Relaxed point defects in Li2HgSiTe2S2 (C2)

Each is one defect in a periodic cell, named by the atoms that it adds and removes. Nearby atoms may have rearranged, and its site needn't be the most stable one. Unless it was free, the lattice is the bulk crystal's, which may come from another functional.

One S vacancy (Hg6Li12S11Si6Te12, charge +2), loosely relaxed in r2SCAN:
47
Lattice="-3.9354 8.8601 -5.3645 3.9354 8.8601 5.3645 5.0502 0 -10.3942" pbc="T T T"
Li 2.666 5.855 -12.203
Li 2.907 11.94 -11.941
Te 0.752 7.653 -11.362
Hg 5.068 9.056 -10.323
Te 2.828 4.7 -9.66
Te 2.847 10.613 -9.61
Li 0.963 8.784 -8.797
S -0.932 10.269 -8.505
S 5.517 7.27 -8.384
S 5.529 13.18 -8.366
Si 3.784 6.188 -7.828
Si 3.779 12.116 -7.791
S 2.067 7.277 -7.236
S 2.085 13.272 -7.245
Li 0.209 11.766 -6.964
Li 0.129 5.867 -6.904
Li 6.515 8.866 -6.872
Te 4.673 4.609 -6.053
Te -1.775 7.697 -6.098
Te 4.673 10.624 -5.971
Hg 2.479 9.057 -5.252
Hg 2.376 14.782 -5.088
Hg 2.542 3.212 -4.969
Te 0.321 4.76 -4.38
Te 6.832 7.603 -4.377
Te 0.329 10.719 -4.425
Li -1.137 8.656 -3.652
Li 4.856 5.793 -3.536
Li 4.911 11.686 -3.48
S 3.012 7.365 -3.269
S 3.061 13.194 -3.141
Si 1.267 0.333 -2.568
Si 1.323 6.272 -2.61
Si 1.302 12.143 -2.572
Si 7.185 8.703 -2.277
S -0.363 13.338 -2.039
S -0.408 7.292 -1.914
S 5.941 10.24 -1.785
Li 3.929 8.813 -1.584
Te 2.299 4.785 -0.823
Te 2.168 10.653 -0.736
Hg -0.075 3.489 -0.456
Hg 0.138 14.853 0.088
Te 4.307 7.719 0.948
Li 2.423 5.888 1.714
Li 2.404 11.743 1.757
S 3.462 10.266 3.39

One S vacancy (Hg6Li12S11Si6Te12, charge -2), loosely relaxed in r2SCAN:
47
Lattice="-3.9354 8.8601 -5.3645 3.9354 8.8601 5.3645 5.0502 0 -10.3942" pbc="T T T"
Li 2.662 11.893 -12.21
Li 2.679 5.819 -12.018
Te 0.718 7.603 -11.308
Hg 5.017 8.902 -10.406
Hg 4.983 15.006 -10.362
Te 2.887 10.635 -9.714
Te 3.124 4.565 -9.624
Hg 5.729 2.488 -9.412
Li 0.985 8.816 -8.893
S -0.963 10.25 -8.578
S 5.522 13.248 -8.399
S 5.49 7.305 -8.337
Si 3.903 0.423 -7.792
Si 3.757 6.15 -7.84
Si 3.803 12.126 -7.849
S 2.05 7.315 -7.296
S 2.068 13.187 -7.258
Li 0.096 5.917 -6.979
Li 0.029 11.848 -7.01
Li 6.664 8.831 -6.773
Te -1.793 7.726 -6.104
Te 4.715 10.646 -6.026
Te 4.639 4.714 -5.918
Hg 2.418 3.043 -5.315
Hg 2.48 9.089 -5.335
Hg 2.544 14.873 -5.126
Te 0.354 4.778 -4.504
Te 0.338 10.672 -4.464
Te 6.756 7.703 -4.241
Li -1.672 8.977 -3.639
Li 5.027 11.79 -3.471
Li 4.847 5.896 -3.406
S 2.954 7.451 -3.312
S 3.009 13.142 -3.127
Si 1.287 6.295 -2.676
Si 1.216 0.331 -2.616
Si 1.253 12.094 -2.575
S -0.505 7.364 -2.137
S -0.424 13.272 -2.024
S 5.902 10.193 -1.847
Li 3.997 8.77 -1.552
Te 2.136 4.838 -0.903
Te 2.114 10.593 -0.725
Te 4.25 7.624 0.963
Li 2.309 5.794 1.65
Li 2.459 11.797 1.796
S 3.517 10.317 3.393

One S vacancy (Hg6Li12S11Si6Te12, charge -1, atomic moments summing to 0.6 μB), loosely relaxed in r2SCAN:
47
Lattice="-3.9354 8.8601 -5.3645 3.9354 8.8601 5.3645 5.0502 0 -10.3942" pbc="T T T"
Li 2.752 11.919 -12.176
Li 2.699 5.819 -12.09
Te 0.799 7.738 -11.458
Hg 5.047 14.976 -10.347
Te 2.885 10.646 -9.702
Te 3.032 4.626 -9.648
Hg 5.315 2.371 -9.321
Li 0.998 8.811 -8.906
S -0.94 10.247 -8.561
S 5.494 7.32 -8.368
S 5.52 13.224 -8.388
Si 3.767 0.409 -7.932
Si 3.76 6.181 -7.854
Si 3.787 12.124 -7.833
S 2.056 7.328 -7.27
S 2.068 13.221 -7.241
Li 0.125 5.892 -6.957
Li 0.038 11.849 -6.956
Li 6.623 8.858 -6.825
Te -1.773 7.716 -6.103
Te 4.673 4.705 -5.978
Te 4.665 10.628 -6.001
Hg 2.483 3.072 -5.225
Hg 2.474 9.019 -5.228
Hg 2.591 14.965 -5.226
Te 0.362 4.744 -4.471
Te 0.326 10.671 -4.431
Te 6.748 7.668 -4.333
Li -1.544 8.86 -3.622
Li 4.96 11.831 -3.496
Li 4.871 5.853 -3.447
S 2.97 7.336 -3.208
S 3.001 13.222 -3.182
Si 1.23 0.336 -2.602
Si 1.282 6.189 -2.581
Si 1.271 12.144 -2.593
S -0.469 7.322 -2.076
S -0.408 13.319 -2.039
S 5.918 10.262 -1.885
Li 4.011 8.807 -1.582
Te 2.018 4.673 -0.776
Te 2.147 10.643 -0.744
Hg -0.004 8.958 -0.022
Te 4.312 7.663 0.923
Li 2.368 5.861 1.641
Li 2.463 11.778 1.805
S 3.514 10.296 3.411

One Te vacancy (Hg6Li12S12Si6Te11, charge +2), loosely relaxed in r2SCAN:
47
Lattice="-3.9354 8.8601 -5.3645 3.9354 8.8601 5.3645 5.0502 0 -10.3942" pbc="T T T"
S 1.563 10.306 -13.694
Li 2.659 5.84 -12.161
Li 2.808 11.647 -12.113
Te 0.767 7.663 -11.323
Hg 5.08 14.918 -10.334
Te 2.928 4.633 -9.616
Te 2.836 10.638 -9.6
Li 0.971 8.779 -8.81
S -0.95 10.183 -8.456
S 5.534 7.302 -8.41
S 5.536 13.198 -8.377
Si 3.647 6.538 -8.295
Si 3.807 0.282 -7.784
Si 3.821 12.114 -7.778
S 2.136 7.329 -7.17
S 2.087 13.183 -7.197
Li 0.138 5.886 -7.048
Li 0.171 11.735 -6.929
Li 6.583 8.837 -6.779
Te -1.742 7.637 -6.075
Te 4.757 10.655 -5.934
Hg 2.494 14.951 -5.207
Hg 1.981 2.641 -5.022
Hg 2.59 9.225 -5.006
Te 0.372 4.779 -4.504
Te 0.296 10.65 -4.394
Te 6.831 7.674 -4.287
Li -1.576 8.8 -3.587
Li 4.816 11.781 -3.42
Li 5.023 5.919 -3.279
S 3.035 7.28 -3.246
S 2.943 13.258 -3.207
Si 1.314 6.204 -2.608
Si 1.228 12.171 -2.598
Si 1.245 0.223 -2.524
S -0.431 7.278 -2.037
S -0.494 13.26 -1.985
S 5.997 10.265 -1.894
Li 4.053 8.794 -1.614
Te 2.24 4.715 -0.802
Te 2.208 10.673 -0.806
Hg -0.034 9.169 -0.209
Hg 0.165 3.046 -0.058
Te 4.261 7.698 0.938
Li 2.439 5.827 1.696
Li 2.422 11.771 1.734
S 3.481 10.249 3.356

One Te vacancy (Hg6Li12S12Si6Te11, charge -2), relaxed in r2SCAN:
47
Lattice="-3.9354 8.8601 -5.3645 3.9354 8.8601 5.3645 5.0502 0 -10.3942" pbc="T T T"
S 1.508 10.297 -13.726
Li 2.701 5.858 -12.157
Li 2.288 11.933 -12.03
Te 0.74 7.658 -11.388
Hg 4.934 3.138 -10.47
Hg 5.012 14.821 -10.354
Hg 5.117 8.96 -10.294
Te 2.881 10.625 -9.676
Te 2.866 4.772 -9.625
Li 0.972 8.796 -8.836
S 5.531 7.337 -8.352
S -0.956 10.156 -8.447
S 5.51 13.151 -8.347
Si 3.705 0.31 -7.824
Si 3.758 12.066 -7.795
Si 3.929 6.059 -7.554
S 2.051 7.258 -7.305
S 2.055 13.216 -7.243
Li 0.041 11.798 -7.029
Li 0.14 5.832 -6.863
Li 6.532 8.843 -6.777
Te -1.834 7.56 -6.043
Te 4.597 10.596 -5.92
Hg 2.383 8.877 -5.334
Hg 3.7 3.763 -5.162
Hg 2.53 14.916 -5.207
Te 0.315 10.63 -4.493
Te 0.538 4.63 -4.448
Te 6.768 7.615 -4.32
Li 4.841 5.74 -3.561
Li -1.578 8.852 -3.598
Li 4.944 11.802 -3.443
S 2.993 7.297 -3.197
S 2.903 13.228 -3.169
Si 1.234 6.191 -2.658
Si 1.178 12.099 -2.623
Si 1.289 0.238 -2.537
S -0.446 7.348 -2.041
S -0.584 13.177 -2.048
S 6.005 10.297 -1.857
Li 4.094 8.858 -1.623
Te 2.13 4.744 -0.755
Te 2.145 10.651 -0.802
Te 4.305 7.676 0.923
Li 2.402 5.929 1.711
Li 2.511 11.8 1.71
S 3.465 10.206 3.347

One Te vacancy (Hg6Li12S12Si6Te11, charge -1, atomic moments summing to 0.5 μB), loosely relaxed in r2SCAN:
47
Lattice="-3.9354 8.8601 -5.3645 3.9354 8.8601 5.3645 5.0502 0 -10.3942" pbc="T T T"
S 1.516 10.282 -13.714
Li 2.633 5.861 -12.192
Li 2.448 11.816 -12.034
Te 0.723 7.653 -11.371
Hg 5.04 8.92 -10.365
Hg 5.017 14.859 -10.354
Te 2.812 4.693 -9.689
Te 2.848 10.588 -9.63
Li 0.86 8.829 -8.855
S -1.001 10.24 -8.5
S 5.523 13.139 -8.371
S 5.45 7.214 -8.302
Si 3.694 0.322 -7.805
Si 3.68 6.139 -7.779
Si 3.785 12.053 -7.787
S 1.967 7.326 -7.282
S 2.069 13.164 -7.199
Li 0.055 11.741 -6.977
Li 0.072 5.826 -6.847
Li 6.546 8.793 -6.79
Te -1.816 7.616 -6.048
Te 4.651 10.573 -5.935
Hg 3.761 4.363 -5.666
Hg 2.466 8.943 -5.209
Hg 2.502 14.907 -5.169
Te 0.717 4.581 -4.497
Te 0.316 10.594 -4.446
Te 6.762 7.624 -4.3
Li -1.579 8.822 -3.577
Li 4.933 5.787 -3.4
Li 4.885 11.743 -3.42
S 3.03 7.292 -3.161
S 2.903 13.192 -3.134
Si 1.28 6.152 -2.66
Si 1.18 12.068 -2.583
Si 1.287 0.283 -2.549
S -0.443 7.262 -2.062
S -0.564 13.165 -2.007
S 6.022 10.334 -1.821
Li 4.126 8.862 -1.564
Te 2.122 10.596 -0.754
Te 2.157 4.728 -0.735
Hg -0.036 3.094 -0.051
Te 4.275 7.666 0.963
Li 2.398 5.866 1.742
Li 2.575 11.821 1.689
S 3.445 10.217 3.353

One Hg vacancy (Hg5Li12S12Si6Te12, charge -2), relaxed in r2SCAN:
47
Lattice="-3.9354 8.8601 -5.3645 3.9354 8.8601 5.3645 5.0502 0 -10.3942" pbc="T T T"
S 1.557 10.256 -13.704
Li 2.558 11.796 -12.178
Li 2.752 5.798 -12.046
Te 0.782 7.579 -11.297
Te 2.914 10.632 -9.666
Te 3.008 4.691 -9.571
Li 1.013 8.821 -8.857
S -0.954 10.213 -8.586
S 5.545 13.22 -8.372
S 5.504 7.34 -8.308
Si 3.734 6.23 -7.806
Si 3.83 12.097 -7.809
Si 3.853 0.29 -7.743
S 2.072 7.421 -7.183
S 2.079 13.159 -7.241
Li 0.187 5.89 -7.032
Li 0.023 11.82 -6.991
Li 6.661 8.843 -6.746
Te -1.758 7.658 -6.187
Te 4.679 4.793 -5.901
Te 4.742 10.661 -5.94
Hg 2.526 3.104 -5.199
Hg 2.529 9.108 -5.202
Hg 2.527 14.858 -5.199
Te 0.384 4.79 -4.498
Te 0.312 10.659 -4.463
Te 6.812 7.657 -4.213
Li -1.604 8.841 -3.654
Li 4.868 5.889 -3.366
Li 5.038 11.819 -3.411
S 2.985 7.421 -3.219
S 2.981 13.16 -3.159
Si 1.203 0.29 -2.659
Si 1.321 6.231 -2.599
Si 1.229 12.098 -2.593
S -0.446 7.34 -2.09
S -0.487 13.22 -2.029
S 6.01 10.211 -1.814
Li 4.045 8.819 -1.544
Te 2.053 4.694 -0.836
Te 2.145 10.632 -0.734
Hg 0.003 8.929 -0.003
Hg 0.003 14.95 -0.002
Te 4.274 7.579 0.898
Li 2.303 5.798 1.643
Li 2.5 11.796 1.777
S 3.5 10.257 3.304

One Si vacancy (Hg6Li12S12Si5Te12, charge -4), loosely relaxed in r2SCAN:
47
Lattice="-3.9354 8.8601 -5.3645 3.9354 8.8601 5.3645 5.0502 0 -10.3942" pbc="T T T"
S 1.906 10.19 -13.474
Li 2.504 5.966 -12.056
Li 2.686 11.813 -12.076
Te 0.784 7.88 -11.406
Hg 4.75 15.117 -10.488
Hg 4.873 8.97 -10.403
Hg 5.248 2.851 -9.864
Te 2.997 4.663 -9.674
Te 2.805 10.653 -9.567
Li 0.907 8.735 -8.881
S -0.985 10.295 -8.593
S 5.492 7.296 -8.359
S 5.499 13.272 -8.392
Si 3.788 6.147 -7.797
Si 3.789 12.177 -7.798
S 2.085 7.297 -7.236
S 2.078 13.271 -7.204
Li 0.125 11.808 -7.016
Li 0.128 5.862 -6.937
Li 6.668 8.735 -6.715
Te -1.764 7.645 -6.168
Te 4.768 10.654 -6.026
Te 4.579 4.66 -5.921
Hg 2.324 2.85 -5.728
Hg 2.705 8.97 -5.19
Hg 2.828 15.114 -5.106
Te 0.389 4.686 -4.456
Te 0.493 10.578 -4.513
Te 6.79 7.882 -4.189
Li -1.419 8.833 -3.699
Li 5.072 5.965 -3.54
Li 4.891 11.815 -3.518
S 2.987 7.265 -3.141
S 2.966 13.191 -3.122
Si 1.264 0.328 -2.6
Si 1.263 6.141 -2.601
Si 1.262 12.064 -2.6
S -0.46 7.266 -2.058
S 5.671 10.192 -2.12
S -0.44 13.192 -2.075
Li 3.949 8.833 -1.502
Te 2.136 4.688 -0.746
Te 2.039 10.581 -0.689
Te 4.294 7.645 0.968
Li 2.4 5.862 1.737
Li 2.4 11.807 1.816
S 3.511 10.293 3.391

One Si vacancy (Hg6Li12S12Si5Te12, charge -3, atomic moments summing to 0.6 μB), loosely relaxed in r2SCAN:
47
Lattice="-3.9354 8.8601 -5.3645 3.9354 8.8601 5.3645 5.0502 0 -10.3942" pbc="T T T"
S 1.905 10.253 -13.477
Li 2.528 5.926 -12.136
Li 2.688 11.874 -12.076
Te 0.685 7.875 -11.724
Hg 4.96 8.972 -10.416
Hg 4.754 15.053 -10.403
Hg 5.233 2.876 -9.915
Te 2.993 4.718 -9.684
Te 2.82 10.6 -9.63
Li 0.866 8.72 -8.998
S -0.986 10.254 -8.614
S 5.496 13.167 -8.379
S 5.518 7.323 -8.313
Si 3.789 6.183 -7.797
Si 3.79 12.061 -7.797
S 2.06 7.323 -7.28
S 2.082 13.165 -7.218
Li 0.099 11.764 -7.026
Li 0.127 5.877 -6.902
Li 6.709 8.721 -6.596
Te -1.785 7.642 -6.133
Te 4.749 10.597 -5.962
Te 4.583 4.716 -5.909
Hg 2.342 2.876 -5.679
Hg 2.617 8.973 -5.178
Hg 2.822 15.051 -5.191
Te 0.458 10.626 -4.49
Te 0.385 4.683 -4.442
Te 6.89 7.875 -3.869
Li -1.421 8.865 -3.678
Li 5.048 5.925 -3.459
Li 4.889 11.874 -3.519
S 2.985 7.281 -3.15
S 2.969 13.251 -3.137
Si 1.264 0.284 -2.601
Si 1.263 6.153 -2.601
Si 1.263 12.12 -2.6
S -0.458 7.281 -2.051
S 5.673 10.254 -2.117
S -0.442 13.252 -2.061
Li 3.949 8.865 -1.524
Te 2.141 4.683 -0.759
Te 2.073 10.628 -0.711
Te 4.311 7.642 0.931
Li 2.4 5.876 1.702
Li 2.427 11.764 1.825
S 3.513 10.253 3.413

One interstitial S atom (Hg6Li12S13Si6Te12, charge -2), loosely relaxed in r2SCAN:
49
Lattice="-3.9354 8.8601 -5.3645 3.9354 8.8601 5.3645 5.0502 0 -10.3942" pbc="T T T"
S 1.894 10.179 -12.868
Li 2.606 5.835 -12.066
Li 2.684 12.11 -11.947
Te 0.735 7.607 -11.373
Hg 5.017 8.995 -10.371
Hg 4.91 14.973 -10.347
Te 2.905 10.675 -9.651
Te 2.942 4.831 -9.534
Li 1.02 8.798 -8.974
S -0.958 10.185 -8.654
S 5.513 7.404 -8.278
S 5.461 13.217 -8.321
Si 3.919 0.458 -7.991
Si 3.75 6.327 -7.752
Si 3.778 12.035 -7.747
S 2.023 7.45 -7.199
S 1.994 13.005 -7.133
Li 0.045 5.981 -7.01
Li 0.029 11.612 -6.977
Li 6.78 8.805 -6.505
Te -1.928 7.737 -6.2
Te 4.594 4.857 -5.857
Te 4.766 10.619 -5.922
Hg 2.52 3.064 -5.305
Hg 2.533 9.141 -5.254
Hg 2.753 14.738 -5.237
S 8.007 9.931 -4.689
Te 0.366 4.789 -4.526
Te 0.298 10.601 -4.44
Te 6.578 7.326 -4.014
Li -1.61 8.832 -3.604
Li 5.083 11.781 -3.421
Li 4.661 5.671 -3.174
S 2.922 7.37 -3.181
S 3.039 13.109 -3.134
Si 1.211 6.255 -2.66
Si 1.258 12.081 -2.626
S -0.401 13.289 -2.085
S -0.513 7.295 -2.033
S 6.032 10.238 -1.841
Li 4.105 8.811 -1.587
Te 2.197 4.766 -0.85
Te 2.127 10.593 -0.797
Hg 0.259 3.093 -0.007
Te 4.399 7.431 0.742
Li 2.337 11.922 1.552
Li 2.366 5.924 1.704
Si 5.128 9.087 2.49
S 3.392 10.179 2.686

One interstitial S atom (Hg6Li12S13Si6Te12, charge -1, atomic moments summing to 0.6 μB), loosely relaxed in r2SCAN:
49
Lattice="-3.9354 8.8601 -5.3645 3.9354 8.8601 5.3645 5.0502 0 -10.3942" pbc="T T T"
S 1.874 10.528 -12.987
Li 2.746 5.844 -12.142
Li 2.779 12.209 -11.717
Te 0.739 7.575 -11.398
Te 2.882 4.733 -9.631
Te 2.925 10.667 -9.565
Li 1.002 8.801 -8.966
S 5.44 7.301 -8.511
S -0.943 10.185 -8.536
S 5.536 13.219 -8.358
Si 3.705 6.262 -7.862
Si 3.863 12.07 -7.718
Si 3.994 0.624 -7.538
S 2.014 7.41 -7.277
S 2.097 13.115 -7.172
Li 0.062 5.954 -7.029
Li 6.577 8.756 -6.968
Li 0.12 11.717 -6.978
Te -1.886 7.682 -6.126
Te 4.522 4.821 -5.904
Te 4.826 10.613 -5.908
Hg 2.578 9.095 -5.316
Hg 2.528 14.849 -5.21
Hg 2.383 3.115 -4.996
Te 6.445 7.134 -4.706
Te 0.333 4.873 -4.491
Te 0.357 10.587 -4.52
S 7.848 9.116 -4.241
Li -1.682 8.949 -3.616
Li 5.056 11.758 -3.375
Li 4.629 5.729 -3.156
S 2.978 7.477 -3.234
S 3.056 13.148 -3.214
Si 1.199 0.252 -2.693
Si 1.282 6.343 -2.659
Si 1.306 12.058 -2.708
S -0.382 13.233 -2.227
S -0.477 7.395 -2.095
S 6.047 10.345 -1.654
Li 4.114 8.861 -1.562
Te 2.253 4.822 -0.95
Te 2.172 10.647 -0.803
Hg -0.041 9.058 -0.105
Hg -0.043 14.757 -0.088
Hg 0.205 2.964 0.191
Te 4.296 7.579 0.856
Li 2.31 5.831 1.602
Li 2.435 11.849 1.645
S 3.432 10.24 3.073

One interstitial Te atom (Hg6Li12S12Si6Te13, charge -2), loosely relaxed in r2SCAN:
49
Lattice="-3.9354 8.8601 -5.3645 3.9354 8.8601 5.3645 5.0502 0 -10.3942" pbc="T T T"
Si -0.02 9.282 -12.569
S 1.923 10.016 -12.279
Li 2.635 12.174 -12.076
Li 2.793 5.889 -12.04
Te 0.563 7.269 -11.192
Hg 4.852 9.067 -10.468
Te 2.8 4.688 -9.585
Te 2.944 10.885 -9.573
Li 1.073 8.895 -9.064
S 5.384 7.244 -8.594
S -0.946 10.183 -8.565
S 5.601 13.331 -8.307
Si 3.633 6.258 -7.887
Si 3.897 12.191 -7.695
S 1.999 7.494 -7.328
Li 0.127 5.927 -7.245
Li 6.563 8.771 -7.158
S 2.087 13.198 -7.198
Li 0.159 11.752 -7.074
Te -1.827 7.626 -6.253
Te 4.825 10.641 -5.962
Te 4.475 4.811 -5.93
Hg 2.47 9.282 -5.451
Hg 2.312 14.674 -5.03
Hg 2.334 3.169 -4.946
Te 6.51 7.175 -4.863
Te 0.296 4.984 -4.611
Te 0.232 10.644 -4.553
Te 8.025 9.428 -4.279
Li -1.885 8.969 -3.707
S 2.947 7.662 -3.412
Li 5.142 11.581 -3.321
Li 4.571 5.841 -3.196
S 3.037 12.965 -3.198
Si 1.288 6.484 -2.808
Si 1.181 0.253 -2.743
Si 1.237 11.986 -2.666
S -0.496 7.472 -2.183
S -0.383 13.237 -2.185
Li 3.987 8.809 -1.539
S 5.963 10.224 -1.453
Te 2.338 4.951 -1.216
Te 2.088 10.596 -0.748
Hg 0.016 14.773 -0.058
Hg 0.685 3.221 0.897
Te 4.168 7.545 0.88
Li 2.2 5.67 1.5
Li 2.464 11.932 1.637
S 3.453 10.291 3.048

One interstitial Te atom (Hg6Li12S12Si6Te13, charge -1, atomic moments summing to 0.6 μB), loosely relaxed in r2SCAN:
49
Lattice="-3.9354 8.8601 -5.3645 3.9354 8.8601 5.3645 5.0502 0 -10.3942" pbc="T T T"
Si 0.07 9.442 -12.666
S 1.953 10.386 -12.649
Li 2.749 5.868 -12.133
Li 2.755 12.326 -11.723
Te 0.715 7.484 -11.243
Hg 4.88 9.123 -10.52
Hg 5.325 3.182 -9.927
Te 2.802 4.733 -9.632
Te 2.876 10.785 -9.552
Li 1.003 8.873 -8.918
S 5.351 7.296 -8.599
S -0.962 10.225 -8.535
S 5.512 13.256 -8.316
Si 3.642 6.275 -7.874
Si 3.812 12.124 -7.686
S 1.976 7.434 -7.268
Li 6.518 8.787 -7.153
S 2.046 13.191 -7.17
Li 0.103 5.881 -7.117
Li 0.082 11.774 -6.968
Te -1.817 7.627 -6.238
Te 4.4 4.773 -5.958
Te 4.797 10.606 -5.937
Hg 2.556 9.109 -5.312
Hg 2.491 14.773 -5.11
Hg 2.26 3.121 -4.965
Te 6.524 7.068 -4.962
Te 0.257 4.919 -4.487
Te 0.318 10.567 -4.534
Te 8.025 9.359 -4.379
Li -1.798 8.942 -3.704
Li 5.11 11.64 -3.359
Li 4.745 5.807 -3.321
S 2.969 7.455 -3.24
S 3.074 13.031 -3.223
Si 1.199 0.244 -2.745
Si 1.236 6.373 -2.661
Si 1.285 12.008 -2.713
S -0.362 13.233 -2.246
S -0.515 7.449 -2.128
Li 4.053 8.833 -1.546
S 6.014 10.282 -1.544
Te 2.189 4.849 -0.919
Te 2.117 10.619 -0.789
Hg 0.074 14.728 -0.086
Te 4.281 7.549 0.839
Li 2.378 11.879 1.636
Li 2.279 5.884 1.663
S 3.425 10.235 2.974

One interstitial Hg atom (Hg7Li12S12Si6Te12, charge +2), loosely relaxed in r2SCAN:
49
Lattice="-3.9354 8.8601 -5.3645 3.9354 8.8601 5.3645 5.0502 0 -10.3942" pbc="T T T"
S 1.588 10.381 -13.742
Li 2.654 6.046 -12.316
Li 2.682 11.841 -12.127
Te 0.786 7.788 -11.36
Te 3.149 4.901 -9.835
Te 2.889 10.705 -9.635
Li 0.972 8.904 -8.894
S -0.908 10.348 -8.52
S 5.55 13.258 -8.368
S 5.531 7.42 -8.346
Si 3.82 0.38 -7.841
Si 3.858 6.264 -7.801
Si 3.785 12.227 -7.835
S 1.989 7.233 -7.402
S 2.096 13.324 -7.208
Li 0.183 11.858 -6.956
Li 0.063 5.849 -6.888
Li 6.729 8.851 -6.768
Te -1.683 7.773 -6.06
Te 4.578 10.509 -6.09
Te 4.708 4.789 -5.961
Hg 2.174 8.934 -5.599
Hg 2.549 15.054 -5.222
Hg 2.537 3.271 -5.05
Te 0.351 10.728 -4.399
Te 0.375 4.868 -4.344
Te 6.828 7.751 -4.278
Hg 5.312 11.831 -3.761
Li -1.538 8.909 -3.553
Li 4.918 5.966 -3.447
Li 2.94 9.983 -3.271
S 3.024 7.518 -3.2
S 3.027 13.276 -3.192
Si 1.326 6.38 -2.555
Si 1.326 0.387 -2.53
Si 1.297 12.216 -2.525
S -0.403 7.452 -1.964
S -0.411 13.293 -1.955
S 6.013 10.319 -1.783
Li 4.27 8.653 -1.363
Te 2.322 4.898 -0.757
Te 2.262 10.708 -0.714
Hg 0.284 3.152 -0.053
Hg 0.03 9.155 0.01
Hg 0.07 15.054 0.062
Te 4.316 7.686 1.101
Li 2.373 5.9 1.828
Li 2.48 11.866 1.824
S 3.539 10.356 3.388

One interstitial Si atom (Hg6Li12S12Si7Te12, charge +4), loosely relaxed in r2SCAN:
49
Lattice="-3.9354 8.8601 -5.3645 3.9354 8.8601 5.3645 5.0502 0 -10.3942" pbc="T T T"
S 1.566 10.332 -13.883
Li 2.452 11.776 -12.215
Li 2.733 5.828 -12.097
Te 0.914 7.869 -11.365
Hg 5.012 3.304 -10.43
Te 2.952 10.632 -9.749
Te 2.829 4.823 -9.599
Hg 4.639 14.897 -9.533
Li 1.013 8.923 -8.796
S -0.958 10.304 -8.565
S 5.508 7.413 -8.342
S 5.566 13.071 -8.245
Si 3.787 0.476 -7.795
Si 3.785 6.311 -7.795
Si 3.787 11.944 -7.797
S 2.007 13.069 -7.346
S 2.058 7.409 -7.248
Li 0.432 5.772 -6.908
Li 0.021 11.718 -6.901
Li 6.56 8.92 -6.792
Te -1.93 7.506 -6.208
Hg 2.945 14.892 -6.064
Te 4.739 4.821 -5.993
Te 4.615 10.625 -5.849
Hg 2.559 3.303 -5.159
Hg 2.517 8.916 -5.179
Te 0.313 4.739 -4.416
Te 0.282 10.507 -4.446
Te 6.656 7.868 -4.223
Li 4.839 5.826 -3.494
Li -1.603 8.822 -3.363
Li 5.127 11.765 -3.386
S 2.978 7.28 -3.211
S 2.748 13.321 -3.246
Si 1.26 0.432 -2.595
Si 1.261 6.21 -2.599
Si 1.261 11.812 -2.596
Si 1.262 14.747 -2.598
S -0.455 7.281 -1.988
S -0.225 13.322 -1.949
Li 4.127 8.818 -1.832
S 6.006 10.331 -1.707
Te 2.209 4.74 -0.781
Te 2.245 10.506 -0.749
Hg 0.003 8.917 -0.02
Te 4.454 7.51 1.014
Li 2.093 5.791 1.702
Li 2.501 11.717 1.707
S 3.478 10.305 3.372

One interstitial Si atom (Hg6Li12S12Si7Te12, charge +3, atomic moments summing to 0.5 μB), relaxed in r2SCAN:
49
Lattice="-3.9354 8.8601 -5.3645 3.9354 8.8601 5.3645 5.0502 0 -10.3942" pbc="T T T"
S 1.56 10.349 -13.864
Li 2.486 11.77 -12.187
Li 2.715 5.834 -12.115
Te 0.9 7.832 -11.394
Hg 4.989 3.262 -10.449
Hg 5.035 8.928 -10.408
Te 2.933 10.635 -9.708
Hg 4.829 15.008 -9.711
Te 2.83 4.813 -9.612
Li 1.014 8.882 -8.828
S -0.944 10.282 -8.545
S 5.511 7.384 -8.349
S 5.556 13.122 -8.269
Si 3.786 0.464 -7.794
Si 3.786 6.28 -7.795
Si 3.787 12.017 -7.796
S 2.016 13.12 -7.322
S 2.06 7.383 -7.242
Li 0.366 5.8 -6.873
Li 0.061 11.733 -6.916
Li 6.558 8.88 -6.761
Te -1.892 7.562 -6.124
Te 4.741 4.811 -5.979
Te 4.636 10.632 -5.884
Hg 2.75 15.005 -5.887
Hg 2.536 8.928 -5.184
Hg 2.584 3.263 -5.142
Te 0.285 10.502 -4.465
Te 0.339 4.714 -4.41
Te 6.672 7.831 -4.195
Li 4.855 5.832 -3.477
Li -1.618 8.826 -3.407
Li 5.089 11.767 -3.408
S 2.98 7.284 -3.194
S 2.779 13.256 -3.229
Si 1.262 0.396 -2.598
Si 1.26 6.204 -2.599
Si 1.261 11.791 -2.598
Si 1.262 14.723 -2.598
S -0.459 7.285 -2.004
S -0.256 13.256 -1.968
Li 4.139 8.825 -1.79
S 6.011 10.349 -1.727
Te 2.184 4.716 -0.787
Te 2.238 10.502 -0.731
Te 4.418 7.56 0.926
Li 2.159 5.808 1.672
Li 2.459 11.733 1.722
S 3.466 10.28 3.349

S in place of one Li atom (Hg6Li11S13Si6Te12, charge +1), loosely relaxed in r2SCAN:
48
Lattice="-3.9354 8.8601 -5.3645 3.9354 8.8601 5.3645 5.0502 0 -10.3942" pbc="T T T"
S 1.455 10.314 -13.924
Li 2.718 6.054 -12.278
Li 2.632 11.59 -12.214
Te 0.774 7.775 -11.41
Hg 4.85 3.044 -10.512
Te 2.819 4.826 -9.771
Hg 5.186 9.327 -9.834
Te 2.798 10.668 -9.56
Li 0.903 8.799 -8.836
S -1.031 10.267 -8.669
S 5.533 7.265 -8.303
S 5.405 13.307 -8.342
Si 3.728 0.357 -7.898
Si 3.77 6.154 -7.848
Si 3.717 12.165 -7.753
S 2.033 7.247 -7.28
S 1.953 13.146 -7.079
Li -0.028 5.887 -7.032
Li -0.043 11.687 -7.018
Li 6.59 8.796 -6.734
Te -1.782 7.807 -6.218
Te 4.67 4.628 -6.055
Te 4.706 10.666 -5.957
Hg 2.458 3.092 -5.312
Hg 2.847 8.752 -5.347
Hg 2.517 15.057 -5.317
Te 0.31 4.799 -4.471
Te 6.749 7.638 -4.286
Te 0.509 10.346 -4.23
Li 5.025 5.695 -3.501
Li 4.91 11.854 -3.476
S 3.161 7.203 -3.235
S 2.875 13.16 -3.234
S -0.923 8.824 -2.929
Si 1.19 0.29 -2.717
Si 1.457 6.094 -2.681
Si 1.25 12.101 -2.423
S -0.508 13.141 -1.95
S 5.91 10.275 -1.94
S -0.01 7.396 -1.703
Li 4.028 8.803 -1.618
Te 2.093 4.641 -0.74
Te 2.24 10.666 -0.615
Hg 0.042 15.064 -0.048
Te 4.219 7.632 0.846
Li 2.427 5.802 1.777
Li 2.329 11.92 1.831
S 3.389 10.255 3.204
